Relaxed structures: amorphous Si60H30C10 at 1.992 g/cm³

A learned potential made each cell by melting and quenching, and DFT then relaxed it at 0 K.

A cell of the glass, at a fixed density (C13H38Si76), relaxed in r2SCAN+rVV10:
127
Lattice="12.4749 0 0 0 12.4749 0 0 0 12.4749" pbc="T T T"
Si 4.79 3.88 0.019
Si 7.238 9.263 0.487
Si 4.706 1.622 0.578
Si 0.617 3.433 0.642
Si 2.672 4.919 0.612
Si 7.795 7.028 0.64
Si 11.766 8.011 0.598
Si 5.179 10.247 0.655
Si 10.979 10.28 0.844
Si 0.154 0.959 0.988
Si 9.09 1.583 1.013
Si 8.348 3.758 1.198
Si 1.867 11.83 1.174
H 4.876 6.923 1.702
Si 1.431 7.874 1.664
Si 8.83 10.307 1.711
Si 7.732 12.37 1.704
Si 9.994 7.077 1.8
Si 6.163 3.909 2.015
Si 6.161 6.349 2.218
Si 3.483 0.574 2.257
Si 10.846 1.514 2.47
C 2.638 5.358 2.477
Si 9.766 4.939 2.638
Si 1.581 9.995 2.608
Si 11.722 3.661 2.673
H 3.65 5.648 2.77
Si 4.758 11.174 2.774
C 1.663 6.461 2.946
H 2.412 4.431 3.021
Si 11.84 10.219 3.035
H 0.659 6.021 3.06
H 1.556 1.166 3.68
C 2.621 1.43 3.696
H 2.715 2.517 3.654
Si 8.599 8.978 3.653
Si 6.528 12.334 3.653
H 4.262 10.251 3.826
Si 6.08 2.244 3.863
Si 10.813 8.248 3.864
H 2.314 10.097 3.888
Si 7.056 7.214 4.203
H 3.141 7.385 4.219
C 2.11 7.02 4.297
Si 9.561 1.44 4.516
H 3.041 1.096 4.65
H 4.822 2.463 4.614
Si 8.443 5.277 4.574
H 1.487 7.859 4.627
H 3.747 4.756 4.734
Si 12.453 3.372 4.929
Si 7.451 10.56 4.925
Si 11.634 11.558 4.889
H 2.077 6.255 5.078
Si 7.878 3.002 5.157
H 1.407 3.692 5.214
Si 11.62 1.307 5.537
Si 9.34 11.776 5.475
H 5.304 4.643 5.587
C 4.233 4.809 5.705
H 3.911 8.282 5.876
Si 6.353 8.711 6.026
Si 11.532 7.309 6.077
H 1.839 10.242 6.112
H 4.065 5.791 6.151
H 3.821 4.039 6.361
Si 9.723 5.887 6.356
H 4.21 9.869 6.518
C 4.534 8.824 6.597
Si 0.543 10.798 6.605
Si 11.194 4.178 6.75
H 5.974 11.189 6.987
H 2.705 0.96 7.138
H 5.035 0.141 7.327
H 2.209 7.824 7.351
Si 7.729 2.531 7.534
Si 11.715 9.114 7.497
H 1.536 2.178 7.591
H 1.643 5.426 7.568
Si 0.175 5.722 7.598
Si 11.133 0.82 7.802
H 5.49 4.828 7.765
C 5.678 11.859 7.8
Si 9.303 11.861 7.766
C 2.097 1.317 7.981
C 4.235 8.276 8.018
Si 7.604 8.312 7.977
H 4.63 7.25 8.091
Si 9.538 9.597 8.102
Si 10.009 2.78 8.188
Si 8.349 6.115 8.194
C 2.723 8.229 8.232
Si 0.753 12.455 8.294
Si 7.25 0.325 8.374
H 2.313 9.233 8.404
Si 6.705 4.431 8.512
H 3.8 11.178 8.634
H 3.548 2.692 8.828
C 4.869 11.135 8.907
C 3.012 1.78 9.121
H 2.457 7.609 9.095
H 3.758 1.024 9.374
Si 5.056 9.296 9.415
C 6.803 8.697 9.703
Si 12.155 9.166 9.807
H 4.923 11.719 9.832
Si 11.885 5.791 9.878
H 2.455 2.006 10.035
H 0.503 2.802 10.144
Si 9.529 6.464 10.186
Si 9.904 8.877 10.328
Si 0.482 11.287 10.288
Si 9.931 2.967 10.499
Si 7.57 12.251 10.625
Si 7.175 7.058 10.745
Si 6.325 4.814 10.802
Si 7.85 9.872 10.795
Si 12.097 3.696 10.963
H 3.339 12.126 11.024
Si 0.432 7.43 11.117
Si 9.529 0.843 11.335
Si 8.563 4.602 11.511
Si 3.814 9.153 11.508
Si 2.426 11.061 11.521
Si 11.476 12.144 11.871
Si 2.516 7.22 12.173
Si 6.101 12.338 12.443

A cell of the glass, at a fixed density (C12H38Si76), relaxed in r2SCAN+rVV10:
126
Lattice="12.4534 0 0 0 12.4534 0 0 0 12.4534" pbc="T T T"
H 7.024 6.628 0.029
Si 3.84 5.083 0.286
Si 12.2 1.037 0.406
H 1.523 7.632 0.406
H 5.67 9.785 0.433
H 11.313 12.294 0.49
H 7.97 11.62 0.594
H 5.817 0.425 0.908
H 9.494 2.807 0.862
C 8.673 5.545 0.871
C 7.674 6.688 0.911
H 8.174 7.663 0.853
C 3.677 10.67 0.915
H 8.163 4.587 0.995
Si 3.919 2.893 1.099
H 12.317 7.617 1.057
H 3.013 9.817 1.12
Si 5.998 1.885 1.168
C 0.888 7.941 1.239
C 5.1 10.273 1.221
H 0.908 9.029 1.338
H 3.782 8.045 1.422
H 10.231 9.123 1.539
H 3.362 11.459 1.606
H 9.432 5.629 1.651
Si 4.246 6.721 1.89
H 7.675 9.816 1.99
H 1.256 7.488 2.162
Si 9.35 2.436 2.299
Si 12.403 4.206 2.251
H 11.964 10.864 2.284
H 9.912 1.063 2.446
Si 6.518 6.63 2.422
C 5.668 10.431 2.427
H 10.311 11.451 2.449
Si 0.467 1.924 2.509
H 3.359 0.501 2.578
C 10.493 9.293 2.591
Si 2.785 1.852 2.824
C 11.019 10.702 2.812
H 11.233 8.541 2.872
C 7.051 10.035 2.866
Si 7.204 2.421 3.082
H 7.847 12.049 3.081
H 9.603 9.1 3.195
H 5.081 10.923 3.207
H 9.445 6.709 3.377
Si 10.613 3.828 3.646
Si 6.634 4.61 3.602
H 2.681 10.86 3.689
C 7.679 11.16 3.7
H 0.884 9.467 3.783
Si 3.259 6.093 3.931
Si 6.895 8.409 3.924
H 11.198 10.903 3.875
Si 1.164 5.148 4.026
H 8.636 10.873 4.146
Si 10.12 5.947 4.466
H 7.004 11.447 4.518
C 2.708 11.45 4.604
H 3.636 12.019 4.646
H 1.854 12.134 4.624
Si 11.912 2.197 4.705
Si 4.651 4.471 4.836
Si 3.408 2.508 5.023
Si 12.243 6.726 5.059
Si 0.876 8.796 5.105
Si 8.083 2.078 5.329
Si 5.131 8.683 5.432
Si 2.998 7.814 5.48
H 2.661 10.79 5.468
Si 7.79 4.51 5.632
Si 1.293 3.395 5.672
Si 8.146 7.699 5.918
Si 10.213 1.162 5.968
C 9.016 5.945 5.963
Si 4.494 1.379 6.808
Si 5.805 4.796 6.857
Si 0.088 10.122 6.897
Si 6.15 7.139 6.955
Si 10.515 11.367 7.041
Si 6.903 1.116 7.132
Si 5.183 10.25 7.177
Si 12.075 6.184 7.329
Si 8.854 9.604 7.26
Si 9.952 5.295 7.491
Si 10.125 2.887 7.698
Si 3.353 7.1 7.712
Si 7.193 11.249 7.77
Si 3.74 11.909 7.94
Si 0.986 4.304 7.972
Si 4.715 3.176 8.249
Si 12.109 8.317 8.345
Si 1.542 11.228 8.37
Si 5.14 8.391 8.579
Si 3.29 4.95 8.684
Si 8.074 2.491 8.825
Si 12.042 2.645 9.109
Si 1.794 7.857 9.171
Si 10.533 12.079 9.317
Si 0.312 0.417 9.436
Si 8.751 8.508 9.403
Si 9.213 6.089 9.637
Si 1.027 5.839 10.008
Si 7.285 4.487 10.142
Si 6.785 11.221 10.109
Si 4.675 12.211 10.117
Si 6.609 8.923 10.272
Si 1.68 9.822 10.346
Si 4.99 2.101 10.369
H 5.038 6.803 10.547
Si 4.943 5.305 10.576
Si 9.968 10.172 10.626
Si 11.876 8.822 10.656
Si 9.008 1.421 10.772
Si 11.338 6.377 10.889
Si 11.125 2.616 11.375
Si 1.537 0.527 11.473
Si 2.893 2.424 11.48
Si 7.05 2.585 11.62
H 6.422 8.403 11.648
Si 3.111 11.221 11.618
Si 1.802 4.505 11.72
Si 8.507 11.732 11.654
Si 11.992 4.627 12.429
H 9.188 5.5 12.361

A cell of the glass, at a fixed density (C13H38Si76), relaxed in r2SCAN+rVV10:
127
Lattice="12.4749 0 0 0 12.4749 0 0 0 12.4749" pbc="T T T"
Si 2.546 0.261 0.013
Si 8.875 1.498 0.033
H 0.775 5.563 0.038
C 1.19 6.577 0.009
Si 5.769 11.036 0.013
Si 10.656 10.96 0.082
Si 2.012 10.439 0.235
H 8.894 4.777 0.257
H 2.232 6.509 0.339
Si 4.125 9.468 0.509
Si 11.171 0.774 0.632
H 11.2 3.626 0.761
H 0.654 7.175 0.752
H 10.917 6.041 1.162
H 8.441 6.207 1.185
Si 7.283 9.338 1.157
C 8.923 5.224 1.256
H 5.822 5.848 1.363
Si 5.111 2.762 1.476
Si 10.94 9.211 1.683
Si 7.267 1.761 1.777
C 11.076 3.996 1.78
C 10.348 5.328 1.775
H 8.305 4.601 1.915
H 4.37 6.723 1.902
H 4.263 9.071 1.941
Si 3.759 0.879 2.006
Si 5.871 12.295 1.96
H 4.787 4.047 2.12
Si 0.488 10.363 2.095
H 12.068 4.055 2.232
C 5.371 6.398 2.194
H 10.504 3.237 2.325
Si 6.466 7.813 2.725
Si 11.745 12.447 2.743
H 0.963 5.724 2.786
H 10.331 5.755 2.784
H 5.276 5.717 3.043
Si 8.371 10.507 3.049
H 12.455 7.174 3.124
C 0.437 6.284 3.56
Si 9.777 8.777 3.713
Si 8.456 1.888 3.811
Si 9.619 12.302 3.817
Si 2.868 0.065 4.028
H 3.172 5.461 3.983
H 12.134 5.656 3.999
Si 1.897 10.397 3.973
Si 6.368 11.275 4.037
H 4.035 3.919 4.121
H 2.997 7.499 4.073
Si 0.751 1.036 4.196
Si 8.183 7.11 4.23
H 2.286 3.971 4.34
H 1.144 6.578 4.329
H 5.946 3.468 4.398
Si 5.499 9.161 4.434
C 3.219 4.519 4.528
Si 9.995 3.215 4.921
Si 3.272 8.734 4.867
Si 6.775 2.628 5.317
Si 12.227 2.747 5.29
Si 9.108 5.341 5.41
Si 11.298 9.148 5.434
Si 0.321 10.921 5.596
Si 5.958 0.473 5.731
Si 6.663 7.805 5.945
H 4.121 2.444 6.141
Si 9.645 12.012 6.166
Si 3.734 12.411 6.232
Si 11.998 0.597 6.434
Si 3.437 4.726 6.381
H 2.55 2.602 6.841
Si 12.367 7.597 6.826
Si 7.718 4.228 6.945
C 1.746 5.413 6.895
Si 10.813 5.901 6.949
C 1.595 6.767 6.919
C 3.593 2.951 6.959
Si 0.168 4.377 6.962
Si 9.74 9.81 7.01
Si 5.001 6.418 7.083
Si 3.091 7.893 7.102
Si 7.576 0.001 7.333
Si 9.662 2.928 7.29
Si 7.717 8.833 7.733
Si 0.818 10.769 7.852
H 12.297 8.329 8.133
Si 4.225 11.066 8.089
Si 1.327 0.5 8.191
C 4.137 2.486 8.299
H 5.235 2.531 8.316
Si 6.546 10.713 8.492
Si 8.648 1.477 8.743
Si 11.603 3.244 8.717
Si 6.53 5.444 8.669
Si 2.568 9.51 8.734
Si 11.077 10.652 8.683
Si 3.574 0.738 8.909
H 3.792 3.154 9.101
Si 10.139 6.309 9.167
Si 7.995 7.212 9.423
Si 10.312 0.143 9.634
Si 12.346 1.331 9.8
Si 10.322 4.312 10.3
H 1.633 6.623 10.34
Si 8.439 2.912 10.633
Si 11.698 7.358 10.57
Si 6.433 4.165 10.708
Si 11.638 9.779 10.713
Si 7.213 10.56 10.723
H 4.484 8.358 10.792
Si 1.421 9.098 10.831
Si 4.43 0.528 11.117
C 1.058 7.191 11.083
Si 8.931 11.928 11.41
H 3.438 3.559 11.458
Si 8.125 8.503 11.48
Si 4.729 2.812 11.647
H 11.071 4.54 11.566
H 6.638 5.245 11.728
C 4.451 8.002 11.828
H 3.722 7.192 11.886
Si 0.62 1.568 12.022
H 5.434 7.576 12.056
Si 10.345 8.18 12.153
H 0.907 2.992 12.37

A cell of the glass, at a fixed density (C13H38Si76), relaxed in r2SCAN+rVV10:
127
Lattice="12.4749 0 0 0 12.4749 0 0 0 12.4749" pbc="T T T"
H 2.714 7.445 0.13
Si 12.066 7.662 0.266
Si 7.208 11.468 0.337
Si 4.681 11.866 0.303
Si 9.985 4.341 0.393
Si 3.621 3.547 0.575
Si 5.133 5.375 0.848
Si 0.505 0.23 1.22
Si 8.173 7.246 1.292
Si 1.816 7.661 1.309
Si 10.376 6.448 1.383
Si 11.615 10.905 1.686
Si 2.723 11.907 1.702
Si 8.069 0.79 1.784
H 7.721 3.685 1.825
Si 5.256 9.368 1.88
Si 7.733 9.683 1.861
Si 0.403 3.741 2.005
Si 9.728 2.67 2.293
Si 9.456 11.376 2.42
Si 6.521 4.313 2.46
Si 4.798 7.094 2.475
Si 2.589 9.648 2.489
Si 11.888 1.737 2.659
Si 2.62 3.718 2.679
Si 2.594 6.118 3.038
Si 11.405 5.248 3.115
Si 6.994 6.511 3.187
Si 0.561 10.212 3.479
Si 6.602 0.492 3.661
Si 2.859 0.586 3.744
Si 4.506 9.518 4.032
C 2.97 2.504 4.107
Si 5.918 2.714 4.068
Si 0.595 6.206 4.443
Si 4.675 11.846 4.482
Si 9.628 3.951 4.642
Si 8.341 7.919 4.665
Si 9.98 11.625 4.704
H 2.096 2.645 4.77
Si 12.435 8.426 4.792
Si 11.692 0.918 4.895
C 4.233 2.87 4.903
Si 1.135 12.009 4.952
Si 10.257 9.296 5.114
H 4.155 3.911 5.25
Si 7.815 12.017 5.463
Si 7.515 3.253 5.629
Si 6.281 8.43 5.726
H 4.312 2.251 5.808
Si 9.256 6.075 5.773
Si 11.144 2.922 6.219
Si 0.118 4.918 6.405
Si 6.676 10.415 6.837
Si 4.533 11.509 6.801
Si 7.938 1.349 6.862
Si 0.841 8.994 6.901
Si 2.132 10.975 6.876
H 1.829 1.697 7.027
Si 7.362 6.686 7.084
H 3.704 5.458 7.175
H 1.307 4.746 7.285
Si 10.986 6.382 7.307
Si 10.984 8.784 7.309
Si 6.672 4.526 7.409
H 1.506 7.813 7.525
H 4.494 0.284 7.616
H 3.797 3.114 7.699
Si 4.416 4.423 7.983
C 1.569 1.827 8.08
Si 9.705 2.194 8.136
H 1.725 11.677 8.127
H 0.636 1.301 8.289
H 1.455 2.891 8.277
H 8.219 11.373 8.323
C 7.797 10.353 8.362
H 10.287 11.7 8.414
H 2.368 1.42 8.7
Si 6.783 1.584 8.83
Si 9.264 9.233 8.878
H 5.314 1.646 8.973
H 4.305 8.781 9.014
Si 8.029 3.595 9.112
Si 8.296 7.162 9.246
H 1.468 5.759 9.255
H 2.787 7.953 9.434
C 10.532 12.053 9.428
H 11.631 12.05 9.482
Si 10.366 5.998 9.562
C 9.943 0.987 9.664
C 3.495 8.721 9.745
C 4.258 4.768 9.813
H 0.173 8.352 9.787
H 2.983 9.685 9.798
H 0.875 3.688 9.948
H 5.927 7.128 9.886
H 5.61 11.087 9.885
H 4.233 5.836 10.043
Si 6.927 10.414 10.021
H 3.341 4.319 10.202
H 5.097 4.314 10.348
C 1.13 5.801 10.298
Si 8.148 0.737 10.478
Si 12.256 7.096 10.496
C 6.826 7.355 10.477
H 1.562 0.625 10.725
C 0.63 4.41 10.742
H 3.896 8.478 10.73
Si 9.874 10.651 10.659
H 4.498 1.792 10.771
Si 11.201 4.172 10.857
H 1.99 6.135 10.889
Si 10.938 1.871 10.98
C 6.798 8.803 11.035
C 8.101 11.442 11.115
Si 8.038 4.115 11.483
H 0.475 10.298 11.481
H 4.134 11.258 11.527
Si 0.645 1.312 11.677
H 5.906 8.943 11.67
Si 6.927 6.129 11.953
Si 8.405 8.968 12.08
Si 11.642 9.893 12.108
Si 4.904 1.706 12.205
H 10.252 1.611 12.295
Si 7.251 2.04 12.25
Si 1.333 3.515 12.263

A cell of the glass, at a fixed density (C12H38Si76), relaxed in r2SCAN+rVV10:
126
Lattice="12.4534 0 0 0 12.4534 0 0 0 12.4534" pbc="T T T"
Si 4.431 10.975 0.296
Si 10.834 11.375 0.309
Si 0.925 1.757 0.351
H 10.756 5.826 0.437
C 10.992 6.877 0.598
Si 7.865 3.411 0.668
Si 9.051 1.406 0.752
Si 4.157 3.633 0.793
Si 4.005 8.732 0.876
H 11.988 6.94 1.04
H 0.027 4.288 1.15
Si 1.891 7.62 1.089
Si 11.309 1.041 1.309
H 8.421 7.367 1.336
Si 9.811 7.65 1.791
Si 5.749 1.204 1.894
Si 2.696 2.042 1.885
Si 9.913 9.958 1.951
Si 7.627 10.311 2.089
Si 1.559 11.278 2.132
Si 3.797 12.313 2.111
C 12.131 4.349 2.181
H 11.043 4.421 2.193
Si 7.807 0.274 2.521
Si 4.904 4.941 2.57
H 0.124 5.229 2.649
H 12.433 3.459 2.731
Si 3.132 6.398 2.783
Si 7.742 3.63 3.079
Si 4.449 8.31 3.129
Si 0.745 9.232 3.062
Si 0.187 0.523 3.176
H 9.71 5.792 3.296
H 11.238 6.653 3.358
C 10.148 6.794 3.419
Si 6.766 8.384 3.434
Si 5.482 2.918 3.562
Si 6.877 5.856 3.55
Si 11.172 10.278 3.836
Si 1.784 2.072 4.114
Si 8.734 1.623 4.251
Si 4.251 11.713 4.356
C 11.825 11.933 4.466
H 11.545 4.551 4.809
C 1.532 9.55 4.839
Si 3.373 9.619 4.755
Si 2.366 6.165 4.934
Si 0.747 7.832 4.975
Si 9.963 7.171 5.23
Si 10.532 0.484 5.339
Si 1.45 4.052 5.479
Si 7.282 9.31 5.534
Si 2.496 0.307 5.556
Si 0.742 11.105 5.555
Si 6.28 11.557 5.607
C 12.047 4.274 5.741
Si 6.261 5.212 5.807
Si 5.718 2.914 5.915
H 9.428 5.934 5.855
C 11.609 7.728 5.947
C 9.063 8.704 6.013
Si 10.85 9.456 6.024
Si 7.296 1.202 6.096
H 11.596 3.349 6.107
H 3.933 9.296 6.111
H 9.691 12.008 6.172
H 11.18 1.416 6.304
Si 4.354 6.494 6.334
H 11.863 5.06 6.478
H 11.763 7.323 6.959
C 12.203 10.446 7.052
Si 5.874 8.147 7.189
H 0.318 9.575 7.411
H 8.59 3.537 7.589
Si 8.363 8.077 7.622
Si 3.464 0.521 7.665
H 10.059 2.549 7.745
Si 2.352 3.916 7.682
Si 4.33 2.643 7.825
Si 7.231 6.1 7.771
Si 5.401 11.706 7.756
H 11.737 12.419 7.914
H 10.134 4.308 8.037
C 9.523 3.41 8.143
C 12.175 11.46 8.195
Si 3.295 5.948 8.33
Si 7.09 0.735 8.446
H 0.756 11.665 8.499
H 12.098 2.39 8.572
H 0.601 7.809 8.749
Si 5.277 9.686 8.852
H 10.012 12.358 8.866
H 11.649 11.098 9.081
H 9.304 3.236 9.2
Si 0.622 3.352 9.157
Si 1.862 7.403 9.438
H 11.144 9.066 9.363
Si 8.734 11.848 9.398
Si 8.684 9.43 9.49
Si 6.02 2.535 9.651
Si 6.747 4.798 9.728
H 11.192 5.932 9.743
Si 3.015 0.513 9.946
Si 3.381 9.031 10.021
C 10.367 8.846 10.101
Si 4.643 5.644 10.241
H 10.333 7.762 10.232
H 4.47 0.68 10.3
Si 12.101 5.027 10.502
Si 6.698 9.147 10.678
Si 1.944 2.453 10.801
H 10.655 9.311 11.049
Si 2.725 10.958 11.107
H 11.235 4.223 11.418
H 9.225 5.982 11.352
Si 4.885 7.744 11.367
Si 3.035 4.478 11.452
Si 1.452 6.232 11.484
Si 7.964 5.28 11.684
Si 8.737 12.088 11.703
H 0.933 0.266 12.005
H 11.02 7.388 12.091
Si 5.896 2.436 12.245
H 7.079 6.243 12.406
Si 6.796 10.772 12.358
Si 0.76 11.173 12.395

A cell of the glass, at a fixed density (C13H38Si76), relaxed in r2SCAN+rVV10:
127
Lattice="12.4749 0 0 0 12.4749 0 0 0 12.4749" pbc="T T T"
Si 4.61 2.508 0.255
Si 1.513 8.365 0.431
Si 4.509 10.12 0.45
Si 1.656 4.562 0.567
Si 11.735 4.3 0.864
Si 2.961 6.501 0.965
Si 1.072 11.68 1.071
Si 9.947 0.522 1.191
Si 8.432 7.046 1.232
Si 6.26 1.332 1.346
Si 10.908 6.552 1.37
Si 6.033 11.546 1.642
Si 2.869 2.955 1.719
Si 6.755 5.447 1.703
Si 8.334 10.763 1.662
Si 11.963 8.715 1.771
H 8.916 3.251 2.011
Si 1.427 1.204 2.189
Si 11.61 2.172 2.164
Si 3.593 9.47 2.509
Si 4.685 6.087 2.717
Si 7.706 8.695 2.795
Si 1.237 9.938 2.812
Si 8.003 3.957 2.964
Si 6.216 2.541 3.392
Si 4.204 3.843 3.49
H 1.831 7.192 3.518
Si 5.346 8.246 3.524
Si 4.564 11.332 3.498
H 10.076 5.034 3.709
C 11.398 2.751 3.938
Si 2.694 0.31 3.988
H 11.221 11.543 3.993
H 9.137 0.628 4.068
H 11.977 3.671 4.083
C 9.069 4.977 4.127
H 8.384 8.475 4.114
H 11.117 9.784 4.134
H 10.368 2.945 4.222
H 8.691 5.998 4.199
H 11.185 6.979 4.443
H 6.535 5.463 4.495
H 11.8 1.994 4.612
C 1.753 7.026 4.594
C 10.816 10.727 4.599
H 9.725 10.779 4.573
H 1.096 6.175 4.771
H 2.746 6.835 5.009
Si 1.553 11.009 5.017
H 6.434 0.611 5.086
C 9.1 0.845 5.137
C 5.99 1.612 5.051
H 9.133 4.574 5.14
H 1.33 7.914 5.066
H 1.573 3.459 5.229
H 8.668 1.831 5.3
C 3.759 3.464 5.318
Si 5.292 9.842 5.302
Si 4.07 1.573 5.365
C 10.86 7.275 5.442
H 10.069 8.022 5.352
H 10.109 0.822 5.547
H 8.49 0.091 5.64
C 6.348 5.439 5.572
C 2.383 3.829 5.87
H 7.774 6.973 5.877
H 0.097 1.267 6.012
H 2.258 4.904 5.984
H 10.477 6.408 5.98
H 11.699 7.697 5.992
C 6.258 2.473 6.203
Si 5.276 4.069 6.271
C 7.057 6.289 6.342
Si 11.435 10.761 6.381
H 11.71 3.737 6.453
Si 3.261 10.303 6.483
H 0.152 5.253 6.649
H 9.455 3.593 6.836
H 12.287 9.615 6.816
H 2.238 3.384 6.863
Si 7.102 10.342 6.868
Si 3.91 0.047 7.162
Si 12.4 0.327 7.15
C 12.081 4.469 7.17
H 1.534 6.709 7.297
Si 9.394 10.224 7.616
H 11.244 4.922 7.702
Si 7.051 1.865 7.756
H 0.271 3.973 7.881
Si 6.121 12.21 7.948
Si 9.199 2.904 8.128
Si 6.021 8.736 8.095
Si 6.666 6.488 8.153
H 11.063 7.558 8.179
Si 1.943 0.396 8.42
Si 5.151 4.739 8.504
Si 2.593 9.341 8.609
Si 10.857 1.305 8.707
Si 1.762 7.077 8.72
Si 9.946 8.263 8.875
Si 9.652 11.877 9.277
Si 5.871 2.763 9.55
Si 3.423 5.714 9.63
Si 8.414 6.682 9.693
Si 4.715 9.612 9.741
Si 1.465 10.999 9.814
Si 9.152 4.419 9.995
Si 1.914 1.994 10.111
Si 5.588 11.834 10.175
Si 0.259 5.807 10.276
Si 11.628 11.023 10.357
Si 4.249 1.415 10.681
Si 12.052 1.792 10.742
Si 1.998 4.272 10.711
Si 10.738 9.033 10.939
Si 7.915 11.918 10.919
Si 11.233 4.037 11.029
Si 7.49 3.308 11.16
Si 4.424 6.284 11.628
Si 7.679 7.931 11.635
Si 5.395 8.38 11.616
Si 12.054 7.377 11.908
Si 8.755 9.954 11.949
Si 2.346 10.492 12.007
Si 11.676 12.371 12.234
Si 5.842 4.488 12.309
Si 8.12 1.356 12.374
